Relaxed structures: F-43m AlAs(110) on P63/mmc BN(0001)

4 cells of AlAs(110) on 16 of BN(0001), with [1-12] along [5-4-10]; the film is strained by +0.4% and −4.9% in the plane and +1.5% along its normal. The learned potential PET-MAD placed the film on the substrate, for up to three pairs of terminations. DFT then relaxed up to 6 Å on each side of the interface, with the rest of the substrate held and the rest of the film rigid, and the same atoms of each slab alone.

The interface (36 Al, 36 As, 96 B and 96 N atoms), relaxed in r2SCAN+rVV10:
264
Lattice="-1.2511 6.5011 0 -12.5114 -4.3341 0 0 0 50.4" pbc="T T F"
N -11.244 -3.611 6.814
B -12.495 -2.889 6.815
B -9.992 -2.889 6.815
N -12.495 -1.444 6.814
N -9.993 -1.444 6.814
N -7.49 -1.444 6.814
N -4.988 -1.444 6.814
B -11.244 -0.722 6.815
B -8.741 -0.722 6.815
B -6.239 -0.722 6.815
B -3.737 -0.722 6.815
N -11.244 0.723 6.814
N -8.742 0.723 6.814
N -6.239 0.723 6.814
N -3.737 0.723 6.814
N -1.235 0.723 6.814
B -12.495 1.445 6.815
B -9.992 1.445 6.815
B -7.49 1.445 6.815
B -4.988 1.445 6.815
B -2.486 1.445 6.815
N -9.993 2.89 6.814
N -7.49 2.89 6.814
N -4.988 2.89 6.814
N -2.486 2.89 6.814
B -8.741 3.612 6.815
B -6.239 3.612 6.815
B -3.737 3.612 6.815
B -1.234 3.612 6.815
N -3.737 5.057 6.814
N -1.235 5.057 6.814
B -2.486 5.779 6.815
B -11.27 -3.621 10.137
N -12.521 -2.898 10.137
N -10.019 -2.898 10.137
B -12.521 -1.454 10.137
B -10.019 -1.454 10.137
B -7.516 -1.454 10.137
B -5.014 -1.454 10.137
N -11.27 -0.731 10.137
N -8.768 -0.731 10.137
N -6.266 -0.731 10.137
N -3.763 -0.731 10.137
B -11.27 0.713 10.137
B -8.768 0.713 10.137
B -6.265 0.713 10.137
B -3.763 0.713 10.137
B -1.261 0.713 10.137
N -12.521 1.436 10.137
N -10.019 1.436 10.137
N -7.517 1.436 10.137
N -5.014 1.436 10.137
N -2.512 1.436 10.137
B -10.019 2.88 10.137
B -7.516 2.88 10.137
B -5.014 2.88 10.137
B -2.512 2.88 10.137
N -8.768 3.603 10.137
N -6.265 3.603 10.137
N -3.763 3.603 10.137
N -1.261 3.603 10.137
B -3.763 5.047 10.137
B -1.261 5.047 10.137
N -2.512 5.77 10.137
N -11.26 -3.612 13.506
B -12.511 -2.889 13.506
B -10.009 -2.889 13.506
N -12.511 -1.445 13.506
N -10.009 -1.445 13.506
N -7.507 -1.445 13.506
N -5.005 -1.445 13.506
B -11.26 -0.722 13.506
B -8.758 -0.722 13.506
B -6.256 -0.722 13.506
B -3.753 -0.722 13.506
N -11.26 0.722 13.506
N -8.758 0.722 13.506
N -6.256 0.722 13.506
N -3.753 0.722 13.506
N -1.251 0.722 13.506
B -12.511 1.445 13.506
B -10.009 1.445 13.506
B -7.507 1.445 13.506
B -5.005 1.445 13.506
B -2.502 1.445 13.506
N -10.009 2.889 13.506
N -7.507 2.889 13.506
N -5.005 2.889 13.506
N -2.502 2.889 13.506
B -8.758 3.612 13.506
B -6.256 3.612 13.506
B -3.753 3.612 13.506
B -1.251 3.612 13.506
N -3.753 5.056 13.506
N -1.251 5.056 13.506
B -2.502 5.779 13.506
B -11.26 -3.612 16.742
N -12.511 -2.889 16.742
N -10.009 -2.889 16.742
B -12.511 -1.445 16.742
B -10.009 -1.445 16.742
B -7.507 -1.445 16.742
B -5.005 -1.445 16.742
N -11.26 -0.722 16.742
N -8.758 -0.722 16.742
N -6.256 -0.722 16.742
N -3.753 -0.722 16.742
B -11.26 0.722 16.742
B -8.758 0.722 16.742
B -6.256 0.722 16.742
B -3.753 0.722 16.742
B -1.251 0.722 16.742
N -12.511 1.445 16.742
N -10.009 1.445 16.742
N -7.507 1.445 16.742
N -5.005 1.445 16.742
N -2.502 1.445 16.742
B -10.009 2.889 16.742
B -7.507 2.889 16.742
B -5.005 2.889 16.742
B -2.502 2.889 16.742
N -8.758 3.612 16.742
N -6.256 3.612 16.742
N -3.753 3.612 16.742
N -1.251 3.612 16.742
B -3.753 5.056 16.742
B -1.251 5.056 16.742
N -2.502 5.779 16.742
N -11.252 -3.603 20.088
B -12.502 -2.879 20.087
B -10.001 -2.88 20.086
N -12.504 -1.435 20.087
N -10.001 -1.435 20.088
N -7.499 -1.436 20.09
N -4.996 -1.435 20.091
B -11.252 -0.714 20.086
B -8.75 -0.713 20.087
B -6.248 -0.713 20.09
B -3.744 -0.713 20.09
N -11.251 0.731 20.086
N -8.748 0.732 20.088
N -6.246 0.732 20.092
N -3.744 0.732 20.091
N -1.241 0.732 20.089
B -12.502 1.453 20.086
B -10 1.454 20.087
B -7.497 1.454 20.089
B -4.995 1.454 20.09
B -2.493 1.454 20.09
N -10.001 2.899 20.087
N -7.498 2.898 20.09
N -4.996 2.899 20.092
N -2.494 2.899 20.089
B -8.75 3.621 20.089
B -6.247 3.621 20.091
B -3.745 3.622 20.089
B -1.243 3.622 20.087
N -3.744 5.066 20.091
N -1.242 5.066 20.088
B -2.493 5.789 20.088
B -11.26 -3.594 23.419
N -12.512 -2.871 23.422
N -10.01 -2.87 23.423
B -12.511 -1.426 23.405
B -10.01 -1.426 23.409
B -7.506 -1.427 23.421
B -5.005 -1.427 23.419
N -11.26 -0.704 23.382
N -8.758 -0.704 23.434
N -6.256 -0.704 23.414
N -3.753 -0.705 23.42
B -11.26 0.741 23.397
B -8.76 0.742 23.414
B -6.257 0.739 23.425
B -3.754 0.74 23.415
B -1.253 0.741 23.407
N -12.512 1.463 23.419
N -10.01 1.464 23.392
N -7.508 1.462 23.422
N -5.006 1.462 23.437
N -2.504 1.462 23.384
B -10.009 2.908 23.413
B -7.508 2.908 23.413
B -5.006 2.907 23.427
B -2.502 2.905 23.411
N -8.758 3.63 23.412
N -6.256 3.628 23.409
N -3.754 3.629 23.438
N -1.252 3.629 23.412
B -3.754 5.074 23.423
B -1.251 5.073 23.418
N -2.502 5.796 23.421
As -11.874 -0.745 26.844
As -9.055 1.96 26.845
As -6.243 4.666 26.847
As -2.181 0.874 26.85
Al -12.444 -2.953 27.526
Al -9.624 -0.249 27.523
Al -6.808 2.456 27.528
Al -3.996 5.165 27.53
Al -5.867 -1.1 29.028
Al -12.747 -0.012 29.028
Al -3.052 1.611 29.031
Al -9.933 2.695 29.025
As -8.295 -1.432 29.147
As -5.478 1.272 29.15
As -12.361 2.362 29.146
As -2.662 3.984 29.15
As -11.769 -0.872 31.133
As -2.073 0.75 31.134
As -8.955 1.837 31.131
As -6.141 4.542 31.134
Al -12.161 -3.246 31.178
Al -9.346 -0.537 31.177
Al -6.531 2.169 31.177
Al -3.717 4.878 31.178
As -8.307 -1.43 33.188
Al -5.892 -1.082 33.189
Al -12.773 0.002 33.189
As -5.492 1.279 33.188
Al -3.077 1.627 33.189
As -12.373 2.362 33.188
Al -9.958 2.711 33.189
As -2.677 3.988 33.188
Al -12.148 -3.249 35.222
As -11.748 -0.888 35.221
Al -9.333 -0.54 35.222
As -2.052 0.737 35.221
As -8.933 1.821 35.221
Al -6.518 2.169 35.222
As -6.118 4.53 35.221
Al -3.703 4.878 35.222
As -8.307 -1.43 37.254
Al -5.892 -1.082 37.254
Al -12.773 0.002 37.254
As -5.492 1.279 37.254
Al -3.077 1.627 37.254
As -12.373 2.362 37.254
Al -9.958 2.711 37.254
As -2.677 3.988 37.254
Al -12.166 -3.241 39.259
As -11.774 -0.87 39.306
Al -9.351 -0.532 39.259
As -2.077 0.755 39.306
As -8.959 1.839 39.306
Al -6.536 2.177 39.259
As -6.144 4.547 39.306
Al -3.721 4.886 39.259
As -8.301 -1.424 41.281
As -5.486 1.285 41.281
As -12.367 2.369 41.281
As -2.671 3.994 41.281
Al -5.875 -1.084 41.415
Al -12.756 -0.001 41.415
Al -3.06 1.624 41.415
Al -9.941 2.708 41.415
Al -12.46 -2.929 42.881
Al -9.645 -0.22 42.881
Al -6.83 2.489 42.881
Al -4.015 5.198 42.881
As -11.877 -0.736 43.586
As -2.181 0.889 43.586
As -9.062 1.972 43.586
As -6.247 4.681 43.586

The strained slab of F-43m AlAs(110) alone (36 Al and 36 As atoms), relaxed in r2SCAN+rVV10:
72
Lattice="-1.2511 6.5011 0 -12.5114 -4.3341 0 0 0 30.24" pbc="T T F"
As -11.881 -0.75 6.744
As -2.184 0.875 6.744
As -9.066 1.959 6.745
As -6.25 4.668 6.745
Al -12.456 -2.95 7.444
Al -9.641 -0.241 7.444
Al -6.826 2.467 7.444
Al -4.011 5.176 7.444
Al -5.874 -1.091 8.923
Al -12.756 -0.007 8.923
Al -3.059 1.617 8.923
Al -9.941 2.701 8.923
As -8.3 -1.429 9.051
As -5.485 1.279 9.051
As -12.366 2.363 9.051
As -2.67 3.988 9.051
As -11.773 -0.872 11.027
As -2.077 0.753 11.027
As -8.958 1.837 11.027
As -6.143 4.545 11.027
Al -12.164 -3.246 11.078
Al -9.349 -0.537 11.078
Al -6.534 2.172 11.078
Al -3.719 4.881 11.078
As -8.311 -1.432 13.085
Al -5.896 -1.084 13.086
Al -12.777 -0.001 13.086
As -5.496 1.277 13.085
Al -3.08 1.625 13.086
As -12.377 2.36 13.085
Al -9.962 2.708 13.086
As -2.681 3.985 13.085
Al -12.151 -3.251 15.119
As -11.751 -0.89 15.118
Al -9.336 -0.542 15.119
As -2.055 0.735 15.118
As -8.936 1.819 15.118
Al -6.521 2.167 15.119
As -6.121 4.527 15.118
Al -3.706 4.875 15.119
As -8.311 -1.432 17.151
Al -5.896 -1.084 17.151
Al -12.777 -0.001 17.151
As -5.496 1.277 17.151
Al -3.08 1.625 17.151
As -12.377 2.36 17.151
Al -9.962 2.708 17.151
As -2.681 3.985 17.151
Al -12.169 -3.243 19.156
As -11.777 -0.872 19.203
Al -9.354 -0.534 19.156
As -2.081 0.753 19.203
As -8.962 1.836 19.203
Al -6.539 2.174 19.156
As -6.147 4.545 19.203
Al -3.724 4.883 19.156
As -8.305 -1.426 21.178
As -5.49 1.283 21.178
As -12.371 2.366 21.178
As -2.675 3.992 21.178
Al -5.879 -1.087 21.312
Al -12.76 -0.003 21.312
Al -3.064 1.622 21.312
Al -9.945 2.706 21.312
Al -12.464 -2.931 22.778
Al -9.649 -0.222 22.778
Al -6.834 2.487 22.778
Al -4.019 5.195 22.778
As -11.881 -0.739 23.483
As -2.184 0.887 23.483
As -9.066 1.97 23.483
As -6.25 4.679 23.483
